Relaxed structures from a DFT study of Al on Si's site at the Lomer edge dislocation in Si (Fd-3m)

They can include metastable forms and reference structures, such as a clean host or a free molecule. Learned potentials proposed many of the starting structures, and made any amorphous part.

The defect in the dipole's cell (AlSi559, charge -1), relaxed in r2SCAN:
560
Lattice="19.118 -19.3038 -1.9265 19.1181 19.3038 1.9234 0 0 15.3992" pbc="T T T"
Si 19.193 -17.248 -0.002
Si 21.212 -15.867 -0.003
Si 17.383 -15.842 -0.003
Si 15.89 -11.681 -0.003
Si 19.626 -11.74 -0.002
Si 23.468 -11.733 -0.003
Si 12.139 -11.539 0.005
Si 25.448 -10.369 -0.003
Si 10.193 -10.291 0.002
Si 14.058 -10.278 0.008
Si 17.78 -10.321 -0.002
Si 21.549 -10.346 -0.002
Si 8.272 -6.472 -0.001
Si 12.115 -6.472 -0.002
Si 15.826 -6.308 -0.002
Si 19.53 -6.194 -0.003
Si 23.397 -6.166 -0.003
Si 27.35 -6.034 -0.003
Si 31.274 -6.035 -0.003
Si 10.193 -5.238 -0.001
Si 6.49 -5.022 -0.001
Si 13.897 -5.022 -0.001
Si 17.578 -4.814 -0.003
Si 21.394 -4.805 -0.003
Si 25.288 -4.738 -0.004
Si 33.337 -4.739 -0.003
Si 29.312 -4.571 -0.004
Si 9.002 -1.244 -0.002
Si 11.384 -1.244 -0.001
Si 5.409 -0.764 -0.001
Si 14.977 -0.764 -0.002
Si 1.536 -0.706 -0.001
Si 18.851 -0.707 -0.002
Si 22.728 -0.661 -0.003
Si 35.896 -0.66 -0.004
Si 26.67 -0.55 0.011
Si 31.955 -0.55 0.01
Si 18.845 -18.592 1.923
Si 17.574 -14.486 1.922
Si 21.391 -14.496 1.922
Si 19.527 -13.108 1.922
Si 23.393 -13.136 1.922
Si 15.821 -12.992 1.923
Si 10.194 -9.009 1.924
Si 14.057 -8.997 1.929
Si 17.782 -8.983 1.923
Si 21.551 -8.955 1.922
Si 25.449 -8.934 1.922
Si 29.312 -8.926 1.922
Si 8.261 -7.744 1.926
Si 12.126 -7.744 1.925
Si 15.899 -7.613 1.927
Si 19.626 -7.561 1.922
Si 23.468 -7.569 1.922
Si 27.375 -7.483 1.922
Si 10.193 -3.991 1.923
Si 6.582 -3.72 1.924
Si 13.805 -3.72 1.923
Si 17.391 -3.456 1.921
Si 21.217 -3.434 1.922
Si 25.16 -3.348 1.927
Si 33.464 -3.349 1.927
Si 29.313 -3.116 1.926
Si 8.505 -2.476 1.923
Si 11.882 -2.477 1.924
Si 4.985 -2.098 1.924
Si 15.401 -2.097 1.923
Si 19.199 -2.051 1.922
Si 23.057 -2.018 1.922
Si 35.566 -2.018 1.921
Si 27.054 -1.907 1.927
Si 31.57 -1.908 1.926
Si 7.937 1.895 1.924
Si 12.449 1.895 1.924
Si 3.935 2.022 1.924
Si 16.453 2.022 1.923
Si 20.313 2.056 1.922
Si 24.111 2.1 1.92
Si 34.513 2.101 1.919
Si 27.63 2.481 1.919
Si 30.995 2.481 1.92
Si 10.193 3.11 1.924
Si 6.042 3.343 1.924
Si 14.345 3.342 1.924
Si 18.294 3.437 1.923
Si 22.123 3.461 1.922
Si 25.708 3.725 1.921
Si 32.916 3.725 1.92
Si 29.312 4.005 1.947
Si 8.257 7.484 1.924
Si 12.131 7.483 1.924
Si 16.037 7.57 1.924
Si 19.88 7.563 1.924
Si 23.615 7.622 1.921
Si 27.366 7.765 1.929
Si 10.194 8.927 1.924
Si 14.058 8.934 1.924
Si 17.956 8.956 1.924
Si 21.725 8.983 1.923
Si 25.447 9.025 1.932
Si 23.679 12.996 1.922
Si 16.11 13.137 1.923
Si 19.974 13.11 1.923
Si 18.111 14.499 1.923
Si 21.926 14.489 1.922
Si 19.193 -17.248 3.848
Si 21.212 -15.867 3.848
Si 17.384 -15.842 3.848
Si 15.891 -11.679 3.849
Si 19.625 -11.741 3.847
Si 23.467 -11.734 3.847
Si 12.128 -11.553 3.849
Si 25.447 -10.37 3.847
Si 10.194 -10.29 3.849
Si 14.05 -10.288 3.848
Si 17.781 -10.318 3.848
Si 21.548 -10.348 3.847
Si 8.272 -6.469 3.849
Si 12.114 -6.468 3.849
Si 15.832 -6.299 3.849
Si 19.53 -6.193 3.848
Si 23.394 -6.17 3.849
Si 27.349 -6.037 3.848
Si 31.275 -6.037 3.849
Si 10.193 -5.235 3.849
Si 6.489 -5.02 3.849
Si 13.898 -5.02 3.849
Si 17.582 -4.808 3.848
Si 21.395 -4.806 3.848
Si 25.284 -4.744 3.85
Si 33.34 -4.745 3.85
Si 29.312 -4.575 3.849
Si 9.002 -1.244 3.849
Si 11.384 -1.244 3.849
Si 5.408 -0.765 3.849
Si 14.978 -0.764 3.848
Si 1.536 -0.708 3.849
Si 18.851 -0.708 3.848
Si 22.726 -0.666 3.848
Si 35.899 -0.665 3.846
Si 26.668 -0.547 3.846
Si 31.957 -0.546 3.846
Si 7.544 0.545 3.849
Si 12.842 0.545 3.849
Si 3.601 0.669 3.849
Si 16.786 0.669 3.848
Si 20.661 0.712 3.847
Si 24.534 0.767 3.846
Si 34.091 0.768 3.845
Si 28.121 1.246 3.844
Si 30.503 1.246 3.845
Si 10.193 4.572 3.849
Si 6.168 4.741 3.849
Si 14.219 4.74 3.849
Si 18.114 4.808 3.848
Si 21.932 4.817 3.848
Si 25.612 5.024 3.846
Si 33.012 5.024 3.846
Si 8.231 6.035 3.849
Si 12.156 6.035 3.849
Si 16.111 6.167 3.849
Si 19.979 6.195 3.848
Si 23.684 6.312 3.847
Si 27.392 6.478 3.847
Si 31.232 6.479 3.847
Si 17.955 10.347 3.849
Si 21.723 10.321 3.847
Si 14.057 10.369 3.849
Si 16.038 11.734 3.849
Si 19.878 11.742 3.848
Si 12.131 11.821 3.849
Si 22.114 15.847 3.847
Si 18.288 15.87 3.848
Si 20.306 17.253 3.847
Si 29.312 5.24 3.862
Si 25.448 10.306 3.854
Si 23.607 11.691 3.851
Si 18.844 -18.591 5.774
Si 17.574 -14.486 5.774
Si 21.391 -14.496 5.773
Si 19.527 -13.108 5.773
Si 23.393 -13.136 5.772
Si 15.821 -12.992 5.774
Si 10.194 -9.01 5.774
Si 14.057 -8.997 5.768
Si 17.782 -8.983 5.774
Si 21.548 -8.958 5.772
Si 25.448 -8.936 5.772
Si 29.312 -8.928 5.772
Si 8.261 -7.744 5.773
Si 12.125 -7.744 5.773
Si 15.898 -7.613 5.77
Si 19.626 -7.562 5.773
Si 23.466 -7.574 5.772
Si 27.374 -7.485 5.772
Si 10.193 -3.991 5.775
Si 6.582 -3.72 5.775
Si 13.805 -3.72 5.774
Si 17.391 -3.456 5.774
Si 21.217 -3.435 5.773
Si 25.163 -3.343 5.772
Si 33.462 -3.344 5.772
Si 29.313 -3.111 5.772
Si 8.504 -2.476 5.774
Si 11.882 -2.477 5.775
Si 4.985 -2.097 5.775
Si 15.402 -2.097 5.774
Si 19.2 -2.05 5.774
Si 23.057 -2.019 5.773
Si 35.567 -2.019 5.772
Si 27.056 -1.894 5.772
Si 31.568 -1.894 5.772
Si 7.937 1.895 5.774
Si 12.449 1.895 5.774
Si 3.935 2.022 5.774
Si 16.453 2.022 5.773
Si 20.312 2.055 5.773
Si 24.11 2.099 5.773
Si 34.514 2.1 5.771
Si 27.626 2.476 5.772
Si 30.999 2.475 5.773
Si 10.193 3.11 5.774
Si 6.042 3.343 5.774
Si 14.345 3.342 5.774
Si 18.294 3.437 5.773
Si 22.122 3.461 5.773
Si 25.705 3.725 5.773
Si 32.918 3.725 5.772
Si 29.312 3.994 5.772
Si 8.257 7.483 5.774
Si 12.131 7.483 5.774
Si 16.038 7.569 5.774
Si 19.881 7.562 5.773
Si 23.614 7.624 5.773
Si 27.378 7.751 5.773
Si 10.194 8.926 5.773
Si 14.058 8.933 5.773
Si 17.957 8.955 5.773
Si 21.725 8.986 5.773
Si 25.455 9.015 5.773
Si 23.674 13.005 5.773
Si 16.112 13.133 5.776
Si 19.974 13.11 5.773
Si 18.111 14.498 5.773
Si 21.922 14.495 5.773
Si 19.193 -17.247 7.699
Si 21.212 -15.866 7.698
Si 17.383 -15.841 7.699
Si 15.89 -11.681 7.701
Si 19.626 -11.74 7.698
Si 23.467 -11.733 7.697
Si 12.139 -11.539 7.692
Si 25.447 -10.37 7.697
Si 10.193 -10.292 7.697
Si 14.058 -10.278 7.689
Si 17.78 -10.321 7.699
Si 21.549 -10.347 7.698
Si 8.272 -6.473 7.7
Si 12.114 -6.472 7.699
Si 15.826 -6.308 7.7
Si 19.53 -6.194 7.698
Si 23.394 -6.17 7.695
Si 27.349 -6.037 7.696
Si 31.275 -6.037 7.696
Si 10.193 -5.238 7.699
Si 6.49 -5.023 7.699
Si 13.897 -5.022 7.699
Si 17.578 -4.814 7.699
Si 21.394 -4.806 7.698
Si 25.284 -4.745 7.694
Si 33.34 -4.745 7.694
Si 29.312 -4.575 7.695
Si 9.002 -1.243 7.699
Si 11.384 -1.244 7.7
Si 5.408 -0.764 7.7
Si 14.978 -0.764 7.699
Si 1.536 -0.707 7.7
Si 18.852 -0.707 7.699
Si 22.726 -0.666 7.698
Si 35.898 -0.665 7.697
Si 26.668 -0.547 7.699
Si 31.957 -0.546 7.698
Si 7.544 0.545 7.699
Si 12.842 0.545 7.699
Si 3.601 0.669 7.7
Si 16.786 0.669 7.699
Si 20.661 0.713 7.699
Si 24.534 0.767 7.7
Si 34.091 0.768 7.698
Si 28.121 1.246 7.7
Si 30.503 1.246 7.7
Si 10.193 4.572 7.699
Si 6.168 4.741 7.699
Si 14.219 4.74 7.699
Si 18.114 4.808 7.698
Si 21.932 4.817 7.699
Si 25.612 5.024 7.699
Si 33.012 5.024 7.698
Si 29.312 5.24 7.682
Si 8.231 6.035 7.699
Si 12.156 6.035 7.699
Si 16.111 6.167 7.699
Si 19.979 6.195 7.698
Si 23.684 6.312 7.698
Si 27.392 6.478 7.698
Si 31.232 6.479 7.697
Si 17.957 10.344 7.698
Si 21.724 10.321 7.698
Si 25.449 10.306 7.692
Si 14.058 10.367 7.699
Si 16.04 11.729 7.698
Si 19.879 11.741 7.698
Si 23.607 11.691 7.694
Si 12.132 11.818 7.699
Si 22.114 15.847 7.7
Si 18.289 15.869 7.699
Si 20.305 17.253 7.699
Si 18.846 -18.591 9.624
Si 17.575 -14.485 9.624
Si 21.392 -14.495 9.623
Si 19.527 -13.108 9.622
Si 23.393 -13.136 9.622
Si 15.814 -12.999 9.625
Si 10.194 -9.015 9.624
Si 14.049 -9.01 9.625
Si 17.781 -8.984 9.624
Si 21.549 -8.956 9.622
Si 25.448 -8.934 9.622
Si 29.312 -8.927 9.622
Si 8.262 -7.749 9.624
Si 12.124 -7.748 9.623
Si 15.891 -7.622 9.625
Si 19.625 -7.562 9.623
Si 23.467 -7.57 9.622
Si 27.375 -7.483 9.622
Si 10.193 -3.992 9.624
Si 6.582 -3.721 9.624
Si 13.805 -3.721 9.623
Si 17.39 -3.458 9.623
Si 21.217 -3.434 9.623
Si 25.16 -3.348 9.617
Si 33.465 -3.349 9.617
Si 29.313 -3.117 9.618
Si 8.505 -2.477 9.623
Si 11.882 -2.478 9.624
Si 4.985 -2.098 9.624
Si 15.401 -2.097 9.623
Si 19.199 -2.052 9.623
Si 23.057 -2.018 9.624
Si 35.567 -2.019 9.622
Si 27.054 -1.908 9.618
Si 31.57 -1.908 9.617
Si 7.937 1.896 9.624
Si 12.449 1.895 9.624
Si 3.935 2.022 9.624
Si 16.453 2.022 9.623
Si 20.313 2.057 9.624
Si 24.111 2.1 9.626
Si 34.513 2.101 9.624
Si 27.63 2.481 9.624
Si 30.995 2.48 9.625
Si 10.193 3.11 9.624
Si 6.042 3.343 9.624
Si 14.345 3.342 9.624
Si 18.294 3.438 9.624
Si 22.123 3.462 9.625
Si 25.708 3.725 9.624
Si 32.916 3.725 9.624
Si 29.312 4.004 9.597
Si 8.257 7.483 9.624
Si 12.131 7.483 9.624
Si 16.038 7.569 9.624
Si 19.88 7.563 9.623
Si 23.615 7.622 9.625
Si 27.366 7.764 9.616
Si 10.194 8.926 9.624
Si 14.058 8.933 9.624
Si 17.957 8.955 9.624
Si 21.726 8.983 9.623
Si 25.447 9.025 9.613
Si 23.679 12.995 9.624
Si 16.113 13.133 9.622
Si 19.975 13.109 9.624
Si 18.111 14.498 9.623
Si 21.927 14.489 9.624
Si 19.205 -17.247 11.547
Si 21.219 -15.867 11.547
Si 17.398 -15.843 11.547
Si 15.887 -11.683 11.548
Si 19.624 -11.741 11.547
Si 23.467 -11.733 11.547
Si 12.12 -11.569 11.548
Si 25.447 -10.369 11.547
Si 14.041 -10.299 11.548
Si 17.777 -10.322 11.548
Si 21.548 -10.347 11.547
Si 8.272 -6.473 11.549
Si 12.114 -6.473 11.548
Si 15.827 -6.308 11.548
Si 19.53 -6.194 11.547
Si 23.396 -6.166 11.547
Si 27.35 -6.034 11.547
Si 31.274 -6.035 11.547
Si 10.193 -5.239 11.549
Si 6.49 -5.023 11.549
Si 13.897 -5.023 11.548
Si 17.578 -4.814 11.548
Si 21.394 -4.805 11.548
Si 25.287 -4.739 11.547
Si 33.337 -4.739 11.548
Si 29.312 -4.571 11.548
Si 9.002 -1.244 11.548
Si 11.384 -1.244 11.549
Si 5.409 -0.765 11.549
Si 14.977 -0.764 11.548
Si 1.537 -0.707 11.549
Si 18.851 -0.707 11.548
Si 22.728 -0.661 11.548
Si 35.896 -0.66 11.546
Si 26.67 -0.55 11.534
Si 31.955 -0.55 11.533
Si 7.545 0.545 11.549
Si 12.841 0.545 11.549
Si 3.602 0.669 11.549
Si 16.785 0.669 11.548
Si 20.659 0.713 11.549
Si 28.12 1.235 11.543
Si 30.505 1.235 11.544
Si 10.193 4.572 11.549
Si 6.168 4.741 11.549
Si 14.219 4.74 11.549
Si 18.114 4.808 11.548
Si 21.931 4.818 11.549
Si 29.312 5.262 11.488
Si 8.231 6.035 11.549
Si 12.156 6.035 11.549
Si 16.111 6.167 11.549
Si 19.979 6.195 11.548
Si 23.691 6.305 11.549
Si 27.397 6.485 11.528
Si 31.227 6.485 11.527
Si 17.956 10.347 11.549
Si 21.725 10.32 11.548
Si 25.456 10.293 11.549
Si 14.058 10.369 11.549
Si 16.038 11.733 11.549
Si 19.88 11.741 11.548
Si 23.614 11.682 11.549
Si 12.131 11.821 11.549
Si 22.115 15.846 11.548
Si 18.289 15.869 11.548
Si 20.306 17.252 11.548
Si 24.539 0.77 11.552
Si 34.087 0.77 11.551
Si 25.624 5.022 11.552
Si 33 5.023 11.552
Si 18.846 -18.591 13.471
Si 17.575 -14.485 13.471
Si 21.392 -14.496 13.472
Si 19.527 -13.108 13.473
Si 23.394 -13.136 13.472
Si 15.815 -12.999 13.472
Si 10.194 -9.015 13.473
Si 14.049 -9.01 13.471
Si 17.781 -8.984 13.472
Si 21.549 -8.956 13.472
Si 25.448 -8.934 13.472
Si 29.312 -8.926 13.472
Si 8.262 -7.749 13.474
Si 12.124 -7.748 13.473
Si 15.892 -7.622 13.472
Si 19.625 -7.562 13.472
Si 23.467 -7.57 13.472
Si 27.375 -7.483 13.472
Si 10.193 -3.992 13.473
Si 6.582 -3.721 13.473
Si 13.805 -3.721 13.473
Si 17.39 -3.457 13.472
Si 21.218 -3.433 13.472
Si 25.167 -3.337 13.471
Si 33.458 -3.338 13.472
Si 29.313 -3.106 13.472
Si 8.505 -2.477 13.473
Si 11.882 -2.478 13.474
Si 4.985 -2.098 13.474
Si 15.401 -2.097 13.473
Si 19.199 -2.051 13.472
Si 23.058 -2.017 13.472
Si 35.565 -2.016 13.471
Si 27.059 -1.886 13.472
Si 31.566 -1.887 13.471
Si 7.939 1.896 13.473
Si 12.447 1.896 13.473
Si 3.941 2.022 13.474
Si 16.447 2.022 13.473
Si 20.3 2.057 13.472
Si 24.101 2.112 13.473
Si 34.524 2.113 13.471
Si 27.587 2.406 13.471
Si 31.036 2.407 13.472
Si 10.193 3.109 13.473
Si 6.045 3.342 13.473
Si 14.341 3.342 13.474
Si 18.286 3.436 13.473
Si 22.107 3.46 13.473
Si 25.718 3.709 13.472
Si 32.907 3.709 13.472
Al 29.311 3.999 13.472
Si 8.257 7.483 13.473
Si 12.131 7.483 13.473
Si 16.038 7.57 13.474
Si 19.882 7.562 13.473
Si 23.618 7.621 13.473
Si 27.386 7.735 13.473
Si 10.194 8.927 13.473
Si 14.058 8.934 13.473
Si 17.958 8.955 13.474
Si 21.728 8.982 13.473
Si 25.465 9.004 13.473
Si 29.312 9.007 13.472
Si 23.679 12.996 13.472
Si 16.11 13.137 13.474
Si 19.974 13.109 13.473
Si 18.111 14.498 13.473
Si 21.926 14.489 13.473
Si 7.544 0.545 15.398
Si 12.841 0.545 15.398
Si 3.602 0.669 15.398
Si 16.785 0.669 15.397
Si 20.66 0.713 15.396
Si 24.539 0.77 15.393
Si 34.086 0.771 15.391
Si 28.12 1.235 15.4
Si 30.505 1.235 15.401
Si 10.193 4.572 15.398
Si 6.168 4.741 15.398
Si 14.219 4.74 15.398
Si 18.113 4.808 15.398
Si 21.931 4.818 15.397
Si 25.623 5.023 15.392
Si 33 5.023 15.392
Si 8.231 6.035 15.398
Si 12.156 6.035 15.398
Si 16.111 6.167 15.399
Si 19.979 6.196 15.399
Si 23.69 6.305 15.396
Si 27.397 6.485 15.417
Si 31.226 6.485 15.416
Si 17.956 10.347 15.398
Si 21.725 10.32 15.397
Si 25.456 10.293 15.396
Si 14.058 10.37 15.398
Si 16.038 11.733 15.398
Si 19.88 11.741 15.398
Si 23.614 11.682 15.396
Si 12.131 11.821 15.398
Si 22.114 15.846 15.397
Si 18.287 15.871 15.398
Si 20.306 17.253 15.397
Si 29.312 5.262 15.456
